Computed properties of Po3AsP (P2/c)

This crystal was modelled from Po3Bi2 (R-3m; itself a constructed crystal) by replacing Bi by P, then making a 2 + 2 superlattice of P and As (11-20) planes.

We optimised the atoms and lattice with plane-wave r2SCAN+D3(BJ) in VASP, keeping the symmetry.

Computing times, on virtual CPUs of a shared Intel Xeon server
Method | k-points | One run
r2SCAN+D3(BJ) (VASP) | 3×3×2 | 4.7 min on 8 CPUs
MVS (VASP) | 3×3×2 | 8.9 min on 4 CPUs
One run is the wall time to compute the 20-atom cell from scratch, at fixed geometry with those k-points, plus any analysis of its bands, orbitals and charges, which differs between methods.

An atom moved by 0.9 Å as the cell relaxed, so its bonds may not be those that it was built with. The cell's proportions changed by 28% as it relaxed. The formation energy's elemental references include orthorhombic P.

The crystal is monoclinic (P2/c). Its primitive cell in POSCAR format:
Po3AsP
1.0
-0.9646 7.0079 0
0 0 8.2045
10.1005 1.119 0
As P Po
4 4 12
Direct
0.3547 0.9991 0.1685
0.8547 0.2509 0.1685
0.6453 0.9991 0.8315
0.1453 0.2509 0.8315
0.3257 0.5039 0.203
0.8257 0.7461 0.203
0.6743 0.5039 0.797
0.1743 0.7461 0.797
0 0.9944 0
0 0.5061 0
0.5 0.2556 0
0.5 0.7439 0
0.3099 0.9945 0.6522
0.3335 0.5056 0.6534
0.8099 0.2555 0.6522
0.8335 0.7444 0.6534
0.6901 0.9945 0.3478
0.6665 0.5056 0.3466
0.1901 0.2555 0.3478
0.1665 0.7444 0.3466

Formation energy (eV/atom): r2SCAN+D3(BJ) gives 0.182
Volume per atom (Å³): r2SCAN+D3(BJ) gives 29.48

It has no band gap in r2SCAN+D3(BJ).

In r2SCAN+D3(BJ) it is unstable against its elements.